Relaxed structures: Pmmn Cu3Sn(001) on P4/mmm NbRu(111)

3 cells of Cu3Sn(001) on 4 of NbRu(111), with [100] along [1-10]; the film is strained by +0.4% and −1.8% in the plane and +1.1% along its normal. The learned potential PET-MAD placed the film on the substrate, for up to three pairs of terminations. DFT then relaxed up to 6 Å on each side of the interface, with the rest of the substrate held and the rest of the film rigid, and the same atoms of each slab alone.

The interface (54 Cu, 28 Nb, 28 Ru and 18 Sn atoms), relaxed in r2SCAN+rVV10:
128
Lattice="4.2973 0 0 0 16.0838 0 0 0 40.32" pbc="T T F"
Ru 0.005 1.937 7.232
Ru 2.154 5.958 7.232
Ru 0.005 9.979 7.232
Ru 2.154 14 7.232
Nb 2.156 3.343 7.773
Nb 0.008 7.364 7.773
Nb 2.156 11.385 7.773
Nb 0.008 15.406 7.773
Ru 2.155 0.599 8.906
Ru 0.006 4.62 8.906
Ru 2.155 8.641 8.906
Ru 0.006 12.662 8.906
Nb 0.005 1.982 9.627
Nb 2.154 6.003 9.627
Nb 0.005 10.024 9.627
Nb 2.154 14.045 9.627
Ru 2.153 3.306 10.542
Ru 0.004 7.327 10.542
Ru 2.153 11.348 10.542
Ru 0.004 15.369 10.542
Nb 2.151 0.656 11.544
Nb 0.002 4.678 11.544
Nb 2.151 8.698 11.544
Nb 0.002 12.719 11.544
Ru 0 2.008 12.405
Ru 2.149 6.029 12.405
Ru 0 10.05 12.405
Ru 2.149 14.071 12.405
Nb 2.149 3.445 13.314
Nb 0 7.465 13.314
Nb 2.149 11.486 13.314
Nb 0 15.507 13.314
Ru 0 4.654 14.068
Ru 2.149 8.888 14.118
Ru 2.149 0.87 14.236
Ru 0 13.162 14.409
Nb 0 10.602 14.961
Nb 2.149 6.347 15.15
Nb 2.149 14.419 15.157
Nb 0 2.146 15.429
Ru 2.149 3.647 15.845
Ru 0 15.683 16.016
Ru 0 8.144 16.074
Ru 2.149 12.031 16.201
Nb 0 5.508 16.592
Nb 2.149 9.524 16.771
Nb 2.149 1.162 17.075
Nb 0.001 13.235 17.167
Ru 2.149 7.108 17.787
Ru 2.149 14.492 17.807
Ru 0 2.998 17.916
Ru 0 10.73 17.892
Nb 2.149 4.48 18.203
Nb 0.001 0.323 18.559
Nb 0.001 8.225 18.693
Nb 2.149 12.143 19.137
Cu 0 5.52 19.278
Cu 2.15 9.613 19.679
Sn 2.151 1.994 19.898
Sn 0.001 13.945 20.149
Cu 2.15 15.491 20.267
Sn 2.15 7.063 20.486
Cu 0.001 10.739 20.481
Cu 0.002 3.239 20.931
Cu 2.151 4.516 20.885
Cu 0.002 0.528 21.228
Cu 0.002 8.409 21.383
Cu 0.002 5.872 21.586
Cu 2.15 11.082 21.861
Cu 2.15 13.681 22.097
Cu 0.002 12.435 22.312
Cu 2.151 2.743 22.529
Cu 2.151 0.23 22.659
Cu 2.151 8.563 22.788
Cu 2.151 5.875 22.936
Cu 0.002 1.614 23.4
Sn 0.002 10.071 23.447
Sn 0.002 4.277 23.537
Sn 0.002 14.916 23.471
Cu 0.002 7.256 23.627
Sn 2.151 12.495 24.692
Sn 2.151 1.73 25.011
Sn 2.151 7.166 25.151
Cu 2.151 9.862 25.226
Cu 2.151 4.45 25.27
Cu 2.151 15.132 25.285
Cu 0.003 0.414 25.928
Cu 0.002 3.119 25.927
Cu 0.003 5.776 25.928
Cu 0.002 8.481 25.927
Cu 0.003 11.137 25.928
Cu 0.002 13.842 25.927
Cu 2.151 0.438 27.418
Cu 2.151 3.095 27.418
Cu 2.151 5.8 27.418
Cu 2.151 8.456 27.418
Cu 2.151 11.161 27.418
Cu 2.151 13.818 27.418
Cu 0.002 1.767 28.119
Cu 0.002 7.128 28.119
Cu 0.002 12.489 28.119
Sn 0.003 4.448 28.326
Sn 0.003 9.809 28.326
Sn 0.003 15.17 28.326
Sn 2.152 1.765 29.808
Sn 2.152 7.127 29.808
Sn 2.152 12.488 29.808
Cu 2.15 4.447 30.074
Cu 2.15 9.808 30.074
Cu 2.15 15.169 30.074
Cu 0.003 0.382 30.704
Cu 0.002 3.147 30.702
Cu 0.003 5.744 30.704
Cu 0.002 8.508 30.702
Cu 0.003 11.105 30.704
Cu 0.002 13.87 30.702
Cu 2.153 0.449 32.222
Cu 2.153 3.08 32.219
Cu 2.153 5.81 32.222
Cu 2.153 8.442 32.219
Cu 2.153 11.172 32.222
Cu 2.153 13.803 32.219
Cu 0.003 1.764 32.776
Cu 0.003 7.126 32.776
Cu 0.003 12.487 32.776
Sn 0.003 4.446 33.174
Sn 0.003 9.808 33.174
Sn 0.003 15.169 33.174

The strained slab of Pmmn Cu3Sn(001) alone (54 Cu and 18 Sn atoms), relaxed in r2SCAN+rVV10:
72
Lattice="4.2973 0 0 0 16.0838 0 0 0 26.88" pbc="T T F"
Sn 2.153 1.832 6.876
Sn 2.153 7.193 6.876
Sn 2.153 12.555 6.876
Cu 2.153 4.513 7.326
Cu 2.153 9.874 7.326
Cu 2.153 15.235 7.326
Cu 0.005 0.49 7.891
Cu 0.005 3.174 7.891
Cu 0.005 5.852 7.891
Cu 0.005 8.535 7.891
Cu 0.005 11.213 7.891
Cu 0.005 13.896 7.891
Cu 2.153 0.542 9.368
Cu 2.153 3.122 9.368
Cu 2.153 5.903 9.368
Cu 2.153 8.483 9.368
Cu 2.153 11.265 9.368
Cu 2.153 13.844 9.368
Cu 0.005 1.832 10.058
Cu 0.005 7.193 10.058
Cu 0.005 12.554 10.058
Sn 0.004 4.513 10.274
Sn 0.004 9.874 10.274
Sn 0.004 15.235 10.274
Sn 2.153 1.831 11.784
Sn 2.153 7.192 11.784
Sn 2.153 12.553 11.784
Cu 2.153 4.512 11.991
Cu 2.153 9.873 11.991
Cu 2.153 15.234 11.991
Cu 0.005 0.478 12.678
Cu 0.004 3.184 12.677
Cu 0.005 5.84 12.678
Cu 0.004 8.545 12.677
Cu 0.005 11.201 12.678
Cu 0.004 13.906 12.677
Cu 2.154 0.503 14.168
Cu 2.153 3.159 14.168
Cu 2.154 5.864 14.168
Cu 2.153 8.521 14.168
Cu 2.154 11.225 14.168
Cu 2.153 13.882 14.168
Cu 0.005 1.831 14.869
Cu 0.005 7.192 14.869
Cu 0.005 12.553 14.869
Sn 0.005 4.512 15.076
Sn 0.005 9.873 15.076
Sn 0.005 15.234 15.076
Sn 2.155 1.83 16.559
Sn 2.155 7.191 16.559
Sn 2.155 12.552 16.559
Cu 2.152 4.511 16.824
Cu 2.152 9.872 16.824
Cu 2.152 15.233 16.824
Cu 0.005 0.447 17.454
Cu 0.004 3.211 17.452
Cu 0.005 5.808 17.454
Cu 0.004 8.573 17.452
Cu 0.005 11.169 17.454
Cu 0.004 13.934 17.452
Cu 2.155 0.513 18.972
Cu 2.155 3.144 18.97
Cu 2.155 5.875 18.972
Cu 2.155 8.506 18.97
Cu 2.155 11.236 18.972
Cu 2.155 13.867 18.97
Cu 0.006 1.829 19.526
Cu 0.006 7.19 19.526
Cu 0.006 12.551 19.526
Sn 0.005 4.511 19.924
Sn 0.005 9.872 19.924
Sn 0.005 15.233 19.924

The interface (54 Cu, 28 Nb, 28 Ru and 18 Sn atoms), relaxed in r2SCAN+rVV10:
128
Lattice="4.2973 0 0 0 16.0838 0 0 0 40.32" pbc="T T F"
Nb 2.159 0.493 7.222
Nb 0.01 4.514 7.222
Nb 2.159 8.535 7.222
Nb 0.01 12.556 7.222
Ru 0.005 1.8 8.033
Ru 2.154 5.821 8.033
Ru 0.005 9.842 8.033
Ru 2.154 13.863 8.033
Nb 2.154 3.143 8.665
Nb 0.005 7.164 8.665
Nb 2.154 11.185 8.665
Nb 0.005 15.206 8.665
Ru 2.154 0.457 9.717
Ru 0.005 4.478 9.717
Ru 2.154 8.498 9.717
Ru 0.005 12.52 9.717
Nb 0.003 1.842 10.653
Nb 2.152 5.863 10.653
Nb 0.003 9.884 10.653
Nb 2.152 13.905 10.653
Ru 2.15 3.173 11.478
Ru 0.001 7.194 11.478
Ru 2.15 11.214 11.478
Ru 0.001 15.235 11.478
Nb 2.149 0.572 12.474
Nb 0 4.593 12.474
Nb 2.149 8.614 12.474
Nb 0 12.634 12.474
Ru 0 2.008 13.382
Ru 2.149 6.029 13.382
Ru 0 10.05 13.382
Ru 2.149 14.071 13.382
Nb 0 7.534 14.231
Nb 2.148 3.477 14.259
Nb 2.148 11.551 14.258
Nb 0 15.566 14.263
Ru 4.296 4.863 15.242
Ru 2.148 9.005 15.246
Ru 2.148 0.966 15.293
Ru 0 12.943 15.267
Nb 2.148 6.242 15.972
Nb 2.149 14.264 16.047
Nb 0 2.192 16.14
Nb 0 10.277 16.09
Ru 2.148 3.585 16.939
Ru 4.296 7.592 16.881
Ru 0 15.619 16.923
Ru 2.149 11.613 16.955
Nb 2.148 8.806 17.948
Nb 4.296 4.848 18.033
Nb 2.15 0.848 18.051
Nb 0.001 12.814 18.166
Ru 2.147 6.284 18.433
Ru 2.15 14.221 18.501
Ru 4.295 10.265 18.619
Ru 4.295 2.304 18.665
Sn 2.147 4.487 20.241
Sn 2.144 10.211 20.371
Cu 2.131 2.009 20.451
Cu 2.123 12.769 20.54
Cu 2.149 7.554 20.552
Cu 4.262 14.065 20.629
Cu 0 6.163 20.691
Sn 2.109 15.552 20.69
Cu 4.268 0.899 21.041
Cu 0 8.739 21.047
Cu 4.295 3.359 21.125
Cu 4.286 11.567 21.061
Cu 2.163 6.035 22.516
Cu 2.161 3.439 22.649
Cu 2.161 8.77 22.682
Cu 2.165 11.421 22.684
Cu 2.174 0.825 22.822
Cu 2.184 14.043 22.78
Cu 0.031 15.426 23.009
Cu 0.013 4.784 23.181
Cu 0.014 10.085 23.278
Sn 0.015 7.389 23.426
Sn 0.027 12.772 23.509
Sn 0.02 2.099 23.567
Sn 2.165 4.749 24.984
Sn 2.165 10.095 25.024
Sn 2.166 15.461 25.031
Cu 2.165 7.423 25.229
Cu 2.169 12.776 25.241
Cu 2.167 2.057 25.26
Cu 0.016 0.731 25.922
Cu 0.017 3.387 25.924
Cu 0.016 6.092 25.922
Cu 0.017 8.748 25.924
Cu 0.016 11.453 25.922
Cu 0.017 14.109 25.924
Cu 2.165 0.706 27.414
Cu 2.166 3.411 27.414
Cu 2.165 6.068 27.414
Cu 2.166 8.772 27.414
Cu 2.165 11.429 27.414
Cu 2.166 14.133 27.414
Cu 0.017 4.739 28.114
Cu 0.017 10.101 28.114
Cu 0.017 15.462 28.114
Sn 0.017 2.059 28.322
Sn 0.017 7.42 28.322
Sn 0.017 12.781 28.322
Sn 2.167 4.738 29.804
Sn 2.167 10.099 29.804
Sn 2.167 15.46 29.804
Cu 2.164 2.058 30.07
Cu 2.164 7.419 30.07
Cu 2.164 12.781 30.07
Cu 0.016 0.758 30.698
Cu 0.017 3.355 30.699
Cu 0.016 6.12 30.698
Cu 0.017 8.716 30.699
Cu 0.016 11.481 30.698
Cu 0.017 14.077 30.699
Cu 2.167 0.692 32.215
Cu 2.167 3.422 32.217
Cu 2.167 6.053 32.215
Cu 2.167 8.783 32.217
Cu 2.167 11.414 32.215
Cu 2.167 14.144 32.217
Cu 0.018 4.737 32.771
Cu 0.018 10.098 32.771
Cu 0.018 15.46 32.771
Sn 0.017 2.058 33.169
Sn 0.017 7.419 33.169
Sn 0.017 12.78 33.169
